Relaxed structures from a DFT study of atomic Cl adsorbed on Mo(110) precovered with 5.3 Cl per nm²

They can include metastable forms and reference structures, such as a clean host or a free molecule. Learned potentials proposed many of the starting structures, and made any amorphous part.

A slab (Cl6Mo64), relaxed in rev-vdW-DF2 with the first 32 atoms held:
70
Lattice="10.9074 0 0 -3.6358 10.2836 0 0 0 22.5" pbc="T T F"
Mo 0 0 6
Mo 2.727 0 6
Mo 5.454 0 6
Mo 8.181 0 6
Mo -0.909 2.571 6
Mo 1.818 2.571 6
Mo 4.545 2.571 6
Mo 7.272 2.571 6
Mo -1.818 5.142 6
Mo 0.909 5.142 6
Mo 3.636 5.142 6
Mo 6.363 5.142 6
Mo -2.727 7.713 6
Mo 0 7.713 6
Mo 2.727 7.713 6
Mo 5.454 7.713 6
Mo 0.909 1.285 8.226
Mo 3.636 1.285 8.226
Mo 6.363 1.285 8.226
Mo 9.089 1.285 8.226
Mo 0 3.856 8.226
Mo 2.727 3.856 8.226
Mo 5.454 3.856 8.226
Mo 8.181 3.856 8.226
Mo -0.909 6.427 8.226
Mo 1.818 6.427 8.226
Mo 4.545 6.427 8.226
Mo 7.272 6.427 8.226
Mo -1.818 8.998 8.226
Mo 0.909 8.998 8.226
Mo 3.636 8.998 8.226
Mo 6.363 8.998 8.226
Mo 7.29 2.589 10.443
Mo 5.473 7.73 10.442
Mo 8.178 0.007 10.466
Mo -0.9 2.574 10.464
Mo 1.821 2.558 10.472
Mo 4.532 2.563 10.452
Mo 0.92 5.12 10.486
Mo 3.644 5.135 10.47
Mo 6.36 5.148 10.466
Mo 9.086 5.136 10.457
Mo -2.718 7.717 10.464
Mo 0.003 7.7 10.472
Mo 2.713 7.706 10.452
Mo -0.898 10.262 10.486
Mo 1.826 10.277 10.47
Mo 7.268 10.278 10.457
Mo 0.985 1.253 12.632
Mo 3.627 1.324 12.62
Mo 6.334 1.288 12.603
Mo 8.998 1.284 12.619
Mo 5.494 3.843 12.603
Mo -0.091 3.938 12.643
Mo -0.833 6.394 12.63
Mo 4.515 6.431 12.603
Mo 7.18 6.426 12.618
Mo 1.811 6.465 12.62
Mo 3.676 8.985 12.604
Mo -1.909 9.08 12.643
Mo 2.827 3.799 12.723
Mo 8.265 3.78 12.652
Mo 1.009 8.941 12.723
Mo 6.447 8.922 12.652
Cl -0.704 8.062 14.549
Cl 4.937 0.51 14.572
Cl 1.111 2.921 14.552
Cl 6.965 4.708 14.554
Cl 3.119 5.652 14.574
Cl 5.149 9.847 14.556

A slab (Cl6Mo64), relaxed in rev-vdW-DF2 with the first 32 atoms held:
70
Lattice="10.9074 0 0 -3.6358 10.2836 0 0 0 22.5" pbc="T T F"
Mo 0 0 6
Mo 2.727 0 6
Mo 5.454 0 6
Mo 8.181 0 6
Mo -0.909 2.571 6
Mo 1.818 2.571 6
Mo 4.545 2.571 6
Mo 7.272 2.571 6
Mo -1.818 5.142 6
Mo 0.909 5.142 6
Mo 3.636 5.142 6
Mo 6.363 5.142 6
Mo -2.727 7.713 6
Mo 0 7.713 6
Mo 2.727 7.713 6
Mo 5.454 7.713 6
Mo 0.909 1.285 8.226
Mo 3.636 1.285 8.226
Mo 6.363 1.285 8.226
Mo 9.089 1.285 8.226
Mo 0 3.856 8.226
Mo 2.727 3.856 8.226
Mo 5.454 3.856 8.226
Mo 8.181 3.856 8.226
Mo -0.909 6.427 8.226
Mo 1.818 6.427 8.226
Mo 4.545 6.427 8.226
Mo 7.272 6.427 8.226
Mo -1.818 8.998 8.226
Mo 0.909 8.998 8.226
Mo 3.636 8.998 8.226
Mo 6.363 8.998 8.226
Mo 3.643 5.141 10.448
Mo 5.457 7.706 10.448
Mo 5.469 0.007 10.457
Mo 8.193 0.015 10.452
Mo -0.886 2.555 10.49
Mo 1.827 2.568 10.475
Mo 4.544 2.571 10.46
Mo 7.28 2.586 10.454
Mo 0.899 5.125 10.452
Mo 6.357 5.146 10.475
Mo 9.078 5.13 10.454
Mo -2.727 7.714 10.46
Mo -0.002 7.696 10.457
Mo 2.721 7.717 10.471
Mo -3.63 10.276 10.475
Mo -0.894 10.273 10.491
Mo 6.411 1.205 12.622
Mo 3.61 1.306 12.622
Mo 8.967 1.337 12.645
Mo 2.786 3.811 12.636
Mo 8.267 3.796 12.648
Mo 5.386 3.912 12.62
Mo -0.089 3.955 12.645
Mo -0.816 6.409 12.622
Mo 1.865 6.445 12.578
Mo 4.564 6.414 12.648
Mo 7.196 6.472 12.62
Mo 3.635 8.948 12.578
Mo -1.846 9.015 12.622
Mo 6.425 8.958 12.636
Mo 0.993 1.226 12.718
Mo 0.894 9.009 12.707
Cl 6.963 4.718 14.54
Cl 10.187 0.34 14.554
Cl 4.939 0.534 14.577
Cl 1.258 3.138 14.554
Cl 3.299 7.308 14.586
Cl -0.674 8.02 14.576

A slab (Cl6Mo64), relaxed in rev-vdW-DF2 with the first 32 atoms held:
70
Lattice="10.9074 0 0 -3.6358 10.2836 0 0 0 22.5" pbc="T T F"
Mo 0 0 6
Mo 2.727 0 6
Mo 5.454 0 6
Mo 8.181 0 6
Mo -0.909 2.571 6
Mo 1.818 2.571 6
Mo 4.545 2.571 6
Mo 7.272 2.571 6
Mo -1.818 5.142 6
Mo 0.909 5.142 6
Mo 3.636 5.142 6
Mo 6.363 5.142 6
Mo -2.727 7.713 6
Mo 0 7.713 6
Mo 2.727 7.713 6
Mo 5.454 7.713 6
Mo 0.909 1.285 8.226
Mo 3.636 1.285 8.226
Mo 6.363 1.285 8.226
Mo 9.089 1.285 8.226
Mo 0 3.856 8.226
Mo 2.727 3.856 8.226
Mo 5.454 3.856 8.226
Mo 8.181 3.856 8.226
Mo -0.909 6.427 8.226
Mo 1.818 6.427 8.226
Mo 4.545 6.427 8.226
Mo 7.272 6.427 8.226
Mo -1.818 8.998 8.226
Mo 0.909 8.998 8.226
Mo 3.636 8.998 8.226
Mo 6.363 8.998 8.226
Mo 0.013 0.021 10.45
Mo 4.532 2.551 10.45
Mo 2.737 0.005 10.46
Mo 8.176 0 10.45
Mo 1.808 2.567 10.46
Mo 7.276 2.571 10.45
Mo 9.993 2.579 10.472
Mo 0.912 5.147 10.462
Mo 3.636 5.128 10.462
Mo 6.348 5.141 10.465
Mo 9.08 5.161 10.483
Mo -2.727 7.727 10.462
Mo -0.003 7.708 10.462
Mo 2.736 7.694 10.483
Mo 5.468 7.713 10.465
Mo 1.823 10.275 10.472
Mo 0.994 1.203 12.646
Mo 6.419 1.234 12.625
Mo 9.034 1.336 12.626
Mo 3.551 1.369 12.646
Mo 2.822 3.836 12.62
Mo 8.185 3.831 12.628
Mo -0.083 3.879 12.627
Mo 5.48 3.873 12.587
Mo -1.913 9.02 12.62
Mo 0.992 8.976 12.628
Mo 3.631 9.024 12.628
Mo 6.337 8.983 12.587
Mo -0.82 6.358 12.651
Mo 4.553 6.446 12.682
Mo 7.264 6.409 12.683
Mo 1.729 6.496 12.652
Cl 4.857 0.451 14.542
Cl -0.311 2.125 14.542
Cl 6.874 4.591 14.593
Cl 2.95 5.478 14.552
Cl -2.043 7.375 14.552
Cl 4.942 8.262 14.593

A slab (Cl6Mo64), relaxed in rev-vdW-DF2 with the first 32 atoms held:
70
Lattice="10.9074 0 0 -3.6358 10.2836 0 0 0 22.5" pbc="T T F"
Mo 0 0 6
Mo 2.727 0 6
Mo 5.454 0 6
Mo 8.181 0 6
Mo -0.909 2.571 6
Mo 1.818 2.571 6
Mo 4.545 2.571 6
Mo 7.272 2.571 6
Mo -1.818 5.142 6
Mo 0.909 5.142 6
Mo 3.636 5.142 6
Mo 6.363 5.142 6
Mo -2.727 7.713 6
Mo 0 7.713 6
Mo 2.727 7.713 6
Mo 5.454 7.713 6
Mo 0.909 1.285 8.226
Mo 3.636 1.285 8.226
Mo 6.363 1.285 8.226
Mo 9.089 1.285 8.226
Mo 0 3.856 8.226
Mo 2.727 3.856 8.226
Mo 5.454 3.856 8.226
Mo 8.181 3.856 8.226
Mo -0.909 6.427 8.226
Mo 1.818 6.427 8.226
Mo 4.545 6.427 8.226
Mo 7.272 6.427 8.226
Mo -1.818 8.998 8.226
Mo 0.909 8.998 8.226
Mo 3.636 8.998 8.226
Mo 6.363 8.998 8.226
Mo -0.898 2.571 10.446
Mo 1.811 2.551 10.444
Mo 7.28 2.594 10.446
Mo 9.083 5.138 10.448
Mo 2.711 7.706 10.443
Mo 8.175 0.011 10.47
Mo 4.538 2.575 10.475
Mo 0.916 5.116 10.467
Mo 3.65 5.133 10.464
Mo 6.35 5.146 10.498
Mo -2.72 7.721 10.466
Mo 0.003 7.699 10.468
Mo 5.454 7.737 10.452
Mo -0.893 10.262 10.487
Mo 1.829 10.282 10.475
Mo 7.262 10.276 10.453
Mo 0.977 1.269 12.618
Mo 3.61 1.31 12.612
Mo 6.318 1.309 12.609
Mo 8.992 1.28 12.612
Mo 8.29 3.783 12.618
Mo -0.08 3.943 12.634
Mo -0.836 6.405 12.62
Mo 1.822 6.466 12.572
Mo 4.471 6.46 12.627
Mo 7.208 6.459 12.621
Mo 3.672 8.941 12.634
Mo -1.908 9.082 12.637
Mo 2.76 3.791 12.683
Mo 5.49 3.858 12.692
Mo 6.449 8.925 12.663
Mo 1.002 8.962 12.737
Cl -0.703 8.059 14.545
Cl 4.926 0.504 14.571
Cl 1.106 2.951 14.553
Cl 7.241 4.798 14.574
Cl 4.045 4.891 14.561
Cl 5.131 9.867 14.551

A slab (Cl7Mo64), relaxed in rev-vdW-DF2 with the first 32 atoms held:
71
Lattice="10.9074 0 0 -3.6358 10.2836 0 0 0 22.5" pbc="T T F"
Mo 0 0 6
Mo 2.727 0 6
Mo 5.454 0 6
Mo 8.181 0 6
Mo -0.909 2.571 6
Mo 1.818 2.571 6
Mo 4.545 2.571 6
Mo 7.272 2.571 6
Mo -1.818 5.142 6
Mo 0.909 5.142 6
Mo 3.636 5.142 6
Mo 6.363 5.142 6
Mo -2.727 7.713 6
Mo 0 7.713 6
Mo 2.727 7.713 6
Mo 5.454 7.713 6
Mo 0.909 1.285 8.226
Mo 3.636 1.285 8.226
Mo 6.363 1.285 8.226
Mo 9.089 1.285 8.226
Mo 0 3.856 8.226
Mo 2.727 3.856 8.226
Mo 5.454 3.856 8.226
Mo 8.181 3.856 8.226
Mo -0.909 6.427 8.226
Mo 1.818 6.427 8.226
Mo 4.545 6.427 8.226
Mo 7.272 6.427 8.226
Mo -1.818 8.998 8.226
Mo 0.909 8.998 8.226
Mo 3.636 8.998 8.226
Mo 6.363 8.998 8.226
Mo 5.439 0.018 10.414
Mo 3.656 5.135 10.444
Mo 9.064 5.15 10.438
Mo 8.181 7.692 10.438
Mo -3.608 10.272 10.429
Mo 2.725 0.004 10.463
Mo 8.184 0.003 10.489
Mo -0.908 2.567 10.492
Mo 1.816 2.562 10.502
Mo 4.537 2.577 10.464
Mo 7.269 2.559 10.456
Mo 0.909 5.143 10.476
Mo 6.358 5.138 10.472
Mo 0.003 7.717 10.464
Mo 2.735 7.712 10.488
Mo 5.46 7.724 10.456
Mo 3.749 1.173 12.6
Mo 9.215 1.231 12.582
Mo 5.465 3.842 12.569
Mo -0.055 3.938 12.56
Mo 1.867 6.368 12.587
Mo 7.275 6.434 12.557
Mo -1.9 9.049 12.561
Mo 3.534 9.054 12.573
Mo 6.334 1.325 12.667
Mo 2.716 3.896 12.735
Mo 8.161 3.854 12.725
Mo -0.905 6.44 12.728
Mo 4.547 6.424 12.723
Mo 0.942 8.94 12.663
Mo 6.379 8.957 12.655
Mo 0.897 1.324 12.768
Cl 2.341 0.2 14.56
Cl 7.915 2.011 14.559
Cl 1.072 3.183 14.598
Cl 4.365 4.656 14.615
Cl 8.384 5.623 14.608
Cl 0.699 7.276 14.597
Cl 4.823 8.264 14.554

A slab (Cl7Mo64), relaxed in rev-vdW-DF2 with the first 32 atoms held:
71
Lattice="10.9074 0 0 -3.6358 10.2836 0 0 0 22.5" pbc="T T F"
Mo 0 0 6
Mo 2.727 0 6
Mo 5.454 0 6
Mo 8.181 0 6
Mo -0.909 2.571 6
Mo 1.818 2.571 6
Mo 4.545 2.571 6
Mo 7.272 2.571 6
Mo -1.818 5.142 6
Mo 0.909 5.142 6
Mo 3.636 5.142 6
Mo 6.363 5.142 6
Mo -2.727 7.713 6
Mo 0 7.713 6
Mo 2.727 7.713 6
Mo 5.454 7.713 6
Mo 0.909 1.285 8.226
Mo 3.636 1.285 8.226
Mo 6.363 1.285 8.226
Mo 9.089 1.285 8.226
Mo 0 3.856 8.226
Mo 2.727 3.856 8.226
Mo 5.454 3.856 8.226
Mo 8.181 3.856 8.226
Mo -0.909 6.427 8.226
Mo 1.818 6.427 8.226
Mo 4.545 6.427 8.226
Mo 7.272 6.427 8.226
Mo -1.818 8.998 8.226
Mo 0.909 8.998 8.226
Mo 3.636 8.998 8.226
Mo 6.363 8.998 8.226
Mo 10.891 0.012 10.411
Mo -1.8 5.132 10.445
Mo 3.619 5.153 10.449
Mo 1.834 10.269 10.444
Mo 8.175 0.013 10.474
Mo 1.822 2.558 10.451
Mo 4.547 2.572 10.485
Mo 7.258 2.581 10.467
Mo 9.985 2.572 10.474
Mo 0.909 5.14 10.478
Mo 6.362 5.14 10.485
Mo -2.718 7.709 10.485
Mo -0.014 7.722 10.45
Mo 2.729 7.714 10.478
Mo 5.467 7.713 10.451
Mo -0.902 10.276 10.485
Mo 1.785 6.45 12.548
Mo 9.181 1.222 12.559
Mo 3.699 1.262 12.569
Mo 0.019 3.828 12.567
Mo 5.408 3.889 12.571
Mo 7.314 6.376 12.57
Mo 3.668 8.99 12.567
Mo -1.908 9.061 12.55
Mo 0.907 1.332 12.668
Mo 6.344 1.282 12.74
Mo 2.72 3.852 12.741
Mo 8.177 3.877 12.74
Mo -0.917 6.422 12.731
Mo 4.547 6.434 12.741
Mo 0.912 9.006 12.732
Mo 6.318 8.983 12.667
Cl 2.451 2.015 14.595
Cl 6.579 3.06 14.592
Cl -1.086 4.638 14.62
Cl 2.931 5.64 14.593
Cl 6.186 7.302 14.595
Cl -0.737 8.233 14.567
Cl 2.537 9.761 14.621

A slab (Cl7Mo64), relaxed in rev-vdW-DF2 with the first 32 atoms held:
71
Lattice="10.9074 0 0 -3.6358 10.2836 0 0 0 22.5" pbc="T T F"
Mo 0 0 6
Mo 2.727 0 6
Mo 5.454 0 6
Mo 8.181 0 6
Mo -0.909 2.571 6
Mo 1.818 2.571 6
Mo 4.545 2.571 6
Mo 7.272 2.571 6
Mo -1.818 5.142 6
Mo 0.909 5.142 6
Mo 3.636 5.142 6
Mo 6.363 5.142 6
Mo -2.727 7.713 6
Mo 0 7.713 6
Mo 2.727 7.713 6
Mo 5.454 7.713 6
Mo 0.909 1.285 8.226
Mo 3.636 1.285 8.226
Mo 6.363 1.285 8.226
Mo 9.089 1.285 8.226
Mo 0 3.856 8.226
Mo 2.727 3.856 8.226
Mo 5.454 3.856 8.226
Mo 8.181 3.856 8.226
Mo -0.909 6.427 8.226
Mo 1.818 6.427 8.226
Mo 4.545 6.427 8.226
Mo 7.272 6.427 8.226
Mo -1.818 8.998 8.226
Mo 0.909 8.998 8.226
Mo 3.636 8.998 8.226
Mo 6.363 8.998 8.226
Mo 5.456 0.008 10.448
Mo 9.993 2.562 10.446
Mo -1.808 5.123 10.449
Mo 5.449 7.701 10.45
Mo 4.537 10.265 10.445
Mo 1.817 2.595 10.473
Mo 4.543 2.575 10.47
Mo 7.271 2.584 10.451
Mo 0.922 5.141 10.47
Mo 3.65 5.128 10.503
Mo 6.374 5.144 10.461
Mo -2.714 7.72 10.471
Mo -0.008 7.714 10.472
Mo 2.72 7.739 10.452
Mo -3.632 10.275 10.461
Mo -0.91 10.257 10.465
Mo 0.926 1.243 12.582
Mo 3.624 1.308 12.586
Mo 6.376 1.25 12.587
Mo 9.089 1.333 12.584
Mo 8.154 3.869 12.619
Mo 1.888 6.379 12.598
Mo 7.311 6.362 12.61
Mo -0.996 6.459 12.6
Mo 4.472 6.506 12.627
Mo 3.732 8.946 12.644
Mo 6.337 9.071 12.604
Mo 0.017 3.827 12.705
Mo 2.707 3.833 12.703
Mo 5.531 3.791 12.711
Mo -1.802 9.007 12.711
Mo 0.897 9.028 12.686
Cl 5.804 5.708 14.549
Cl 4.051 2.799 14.592
Cl 9.327 2.929 14.583
Cl 1.379 4.878 14.599
Cl -0.468 7.96 14.602
Cl 2.518 9.908 14.565
Cl -3.212 9.959 14.587

A slab (Cl7Mo64), relaxed in rev-vdW-DF2 with the first 32 atoms held:
71
Lattice="10.9074 0 0 -3.6358 10.2836 0 0 0 22.5" pbc="T T F"
Mo 0 0 6
Mo 2.727 0 6
Mo 5.454 0 6
Mo 8.181 0 6
Mo -0.909 2.571 6
Mo 1.818 2.571 6
Mo 4.545 2.571 6
Mo 7.272 2.571 6
Mo -1.818 5.142 6
Mo 0.909 5.142 6
Mo 3.636 5.142 6
Mo 6.363 5.142 6
Mo -2.727 7.713 6
Mo 0 7.713 6
Mo 2.727 7.713 6
Mo 5.454 7.713 6
Mo 0.909 1.285 8.226
Mo 3.636 1.285 8.226
Mo 6.363 1.285 8.226
Mo 9.089 1.285 8.226
Mo 0 3.856 8.226
Mo 2.727 3.856 8.226
Mo 5.454 3.856 8.226
Mo 8.181 3.856 8.226
Mo -0.909 6.427 8.226
Mo 1.818 6.427 8.226
Mo 4.545 6.427 8.226
Mo 7.272 6.427 8.226
Mo -1.818 8.998 8.226
Mo 0.909 8.998 8.226
Mo 3.636 8.998 8.226
Mo 6.363 8.998 8.226
Mo -0.901 2.548 10.449
Mo 4.551 2.584 10.432
Mo 0.915 5.144 10.44
Mo -0.015 7.711 10.445
Mo 2.741 7.729 10.448
Mo 4.525 10.276 10.438
Mo 2.723 0.004 10.474
Mo 5.447 0.009 10.462
Mo 1.793 2.559 10.464
Mo 7.259 2.582 10.463
Mo -1.814 5.14 10.472
Mo 3.65 5.141 10.463
Mo 6.364 5.13 10.497
Mo -2.727 7.715 10.458
Mo 5.475 7.709 10.472
Mo -3.619 10.275 10.503
Mo 8.228 3.847 12.549
Mo 3.625 1.311 12.586
Mo 6.296 1.297 12.624
Mo 9.092 1.283 12.609
Mo 2.787 3.864 12.569
Mo 1.758 6.419 12.596
Mo 4.421 6.438 12.622
Mo -0.946 6.479 12.605
Mo 0.953 8.989 12.604
Mo 6.264 9.043 12.608
Mo 0.907 1.325 12.681
Mo 0.065 3.869 12.7
Mo 7.309 6.415 12.702
Mo -1.728 8.949 12.707
Mo 3.708 8.932 12.652
Mo 5.497 3.811 12.765
Cl 2.344 0.439 14.579
Cl -0.542 2.208 14.586
Cl 7.204 4.639 14.619
Cl 4.001 4.786 14.581
Cl 0.309 5.654 14.579
Cl 7.443 8.172 14.57
Cl 2.433 9.865 14.562

A slab (Cl7Mo64), relaxed in rev-vdW-DF2 with the first 32 atoms held:
71
Lattice="10.9074 0 0 -3.6358 10.2836 0 0 0 22.5" pbc="T T F"
Mo 0 0 6
Mo 2.727 0 6
Mo 5.454 0 6
Mo 8.181 0 6
Mo -0.909 2.571 6
Mo 1.818 2.571 6
Mo 4.545 2.571 6
Mo 7.272 2.571 6
Mo -1.818 5.142 6
Mo 0.909 5.142 6
Mo 3.636 5.142 6
Mo 6.363 5.142 6
Mo -2.727 7.713 6
Mo 0 7.713 6
Mo 2.727 7.713 6
Mo 5.454 7.713 6
Mo 0.909 1.285 8.226
Mo 3.636 1.285 8.226
Mo 6.363 1.285 8.226
Mo 9.089 1.285 8.226
Mo 0 3.856 8.226
Mo 2.727 3.856 8.226
Mo 5.454 3.856 8.226
Mo 8.181 3.856 8.226
Mo -0.909 6.427 8.226
Mo 1.818 6.427 8.226
Mo 4.545 6.427 8.226
Mo 7.272 6.427 8.226
Mo -1.818 8.998 8.226
Mo 0.909 8.998 8.226
Mo 3.636 8.998 8.226
Mo 6.363 8.998 8.226
Mo 0.015 0.018 10.444
Mo 8.197 0.005 10.443
Mo -0.883 2.561 10.398
Mo 8.176 7.717 10.437
Mo 1.833 2.55 10.486
Mo 4.542 2.567 10.471
Mo 7.268 2.58 10.473
Mo 0.914 5.129 10.46
Mo 3.639 5.127 10.461
Mo 6.373 5.153 10.483
Mo 9.081 5.151 10.488
Mo 0.007 7.695 10.488
Mo 2.737 7.7 10.477
Mo 5.46 7.712 10.462
Mo -0.908 10.274 10.465
Mo 1.822 10.277 10.48
Mo 8.28 3.757 12.527
Mo 6.36 8.939 12.545
Mo 9.123 1.223 12.639
Mo 6.325 1.3 12.592
Mo 0.777 1.361 12.627
Mo 0.068 3.832 12.644
Mo 2.724 3.898 12.602
Mo -1.021 6.517 12.623
Mo 4.537 6.465 12.592
Mo -1.753 8.97 12.638
Mo 0.882 9.024 12.611
Mo 3.717 1.212 12.73
Mo 5.468 3.858 12.705
Mo 1.896 6.337 12.714
Mo 3.639 9.042 12.678
Mo 7.306 6.393 12.771
Cl 1.95 0.343 14.562
Cl 7.662 0.653 14.608
Cl 3.906 3.074 14.594
Cl 7.16 4.511 14.568
Cl 0.111 5.467 14.57
Cl 5.898 7.49 14.575
Cl 2.103 8.144 14.568

A slab (Cl6Mo64), relaxed in rev-vdW-DF2 with the first 32 atoms held:
70
Lattice="10.9074 0 0 -3.6358 10.2836 0 0 0 22.5" pbc="T T F"
Mo 0 0 6
Mo 2.727 0 6
Mo 5.454 0 6
Mo 8.181 0 6
Mo -0.909 2.571 6
Mo 1.818 2.571 6
Mo 4.545 2.571 6
Mo 7.272 2.571 6
Mo -1.818 5.142 6
Mo 0.909 5.142 6
Mo 3.636 5.142 6
Mo 6.363 5.142 6
Mo -2.727 7.713 6
Mo 0 7.713 6
Mo 2.727 7.713 6
Mo 5.454 7.713 6
Mo 0.909 1.285 8.226
Mo 3.636 1.285 8.226
Mo 6.363 1.285 8.226
Mo 9.089 1.285 8.226
Mo 0 3.856 8.226
Mo 2.727 3.856 8.226
Mo 5.454 3.856 8.226
Mo 8.181 3.856 8.226
Mo -0.909 6.427 8.226
Mo 1.818 6.427 8.226
Mo 4.545 6.427 8.226
Mo 7.272 6.427 8.226
Mo -1.818 8.998 8.226
Mo 0.909 8.998 8.226
Mo 3.636 8.998 8.226
Mo 6.363 8.998 8.226
Mo 8.198 0.009 10.446
Mo -0.887 2.563 10.426
Mo 6.372 5.153 10.445
Mo 8.177 7.705 10.448
Mo 0.009 0.012 10.458
Mo 1.833 2.549 10.489
Mo 4.556 2.567 10.471
Mo 7.283 2.575 10.467
Mo -1.813 5.136 10.475
Mo 0.913 5.127 10.46
Mo 3.627 5.133 10.456
Mo 0.009 7.693 10.486
Mo 2.732 7.699 10.476
Mo 5.447 7.718 10.47
Mo -0.907 10.273 10.47
Mo 1.824 10.281 10.484
Mo 9.138 1.217 12.632
Mo 6.355 1.305 12.619
Mo 0.791 1.359 12.646
Mo 0.073 3.825 12.636
Mo 5.495 3.81 12.621
Mo 2.709 3.901 12.613
Mo 8.139 3.859 12.564
Mo 4.567 6.439 12.591
Mo -1.015 6.504 12.639
Mo 6.345 8.948 12.58
Mo -1.752 8.975 12.633
Mo 0.897 9.02 12.61
Mo 3.716 1.218 12.728
Mo 1.906 6.331 12.708
Mo 7.349 6.367 12.661
Mo 3.644 9.042 12.664
Cl 2.008 0.353 14.556
Cl 7.683 0.641 14.615
Cl 4.013 3.106 14.563
Cl 0.128 5.466 14.573
Cl 6.045 7.283 14.562
Cl 2.134 8.13 14.558
